Orthorhombic ZrNAt from first principles

ZrNAt was derived from HfNAt (Pmmn; itself a constructed crystal) by replacing Hf by Zr.

Method
VASP relaxed the cell in r2SCAN+D3(BJ), with PBE PAW potentials (N, Zr_sv, At), a 520 eV cutoff, Gaussian smearing of 0.02 eV. A copy was also relaxed with the hybrid HSE06+D3(BJ) (VASP) and rev-vdW-DF2 (VASP).

Computing times, on virtual CPUs of a shared Intel Xeon server
Method | k-points | One run
r2SCAN+D3(BJ) (VASP) | 6×6×3 | 3.1 min on 1 CPU
rev-vdW-DF2 (VASP) | 6×6×3 | 95 s on 1 CPU
r2SCAN+SOC (VASP) | 6×6×3 | 9.6 min on 2 CPUs
B3PW91 (VASP) | 4×3×2 | 2.4 min on 6 CPUs
HSE06+D3(BJ) (VASP) | 4×4×2 | 4.4 min on 16 CPUs
One run is the wall time to compute the 6-atom cell from scratch, at fixed geometry with those k-points, plus any analysis of its bands, orbitals and charges, which differs between methods. Semilocal runs correct the energies, forces and stresses of HSE06+D3(BJ) (VASP) for a coarse k-mesh, and a single run's time leaves them out.

Spin-orbit coupling splits the 6p bands of At by 2 eV or more, so the gaps, masses and densities of states of a method without it are rough. HSE06+D3(BJ) (VASP): In tests on layered crystals, this functional made a layer's own lattice about 1% too small, and put the layers about 3% too close. The HSE06+D3(BJ) k-mesh is coarse, which can put its gap about 0.1 eV off.

Structure
The crystal is orthorhombic (Pmmn). Its primitive cell in extended XYZ format, in Å:
6
Lattice="3.7987 0 0 0 4.1099 0 0 0 9.7317" pbc="T T T"
N 0 2.055 0.217
N 1.899 0 9.514
Zr 0 0 0.84
Zr 1.899 2.055 8.892
At 0 2.055 6.496
At 1.899 0 3.236

Stability
At 0 K, rev-vdW-DF2 finds no imaginary vibration at the zone centre.

Properties
Property | Method and value
Band gap (eV) | r2SCAN+D3(BJ) gives 1.11, HSE06+D3(BJ) gives 1.57, rev-vdW-DF2 gives 0.72
Formation energy (eV/atom) | r2SCAN+D3(BJ) gives −1.689, HSE06+D3(BJ) gives −1.645, rev-vdW-DF2 gives −1.502
Volume per atom (Å³) | r2SCAN+D3(BJ) gives 25.32, HSE06+D3(BJ) gives 23.94, rev-vdW-DF2 gives 25.37
Bulk modulus (GPa) | r2SCAN+D3(BJ) gives 41, rev-vdW-DF2 gives 39

In r2SCAN+D3(BJ) the gap is direct; the valence edge is mainly At p; the conduction edge is mainly Zr d. VdW-DF2 in the program VASP disagrees on the volume per atom, giving 27.81 Å³. The hybrid B3PW91 in the program VASP disagrees on the band gap, giving 1.97 eV.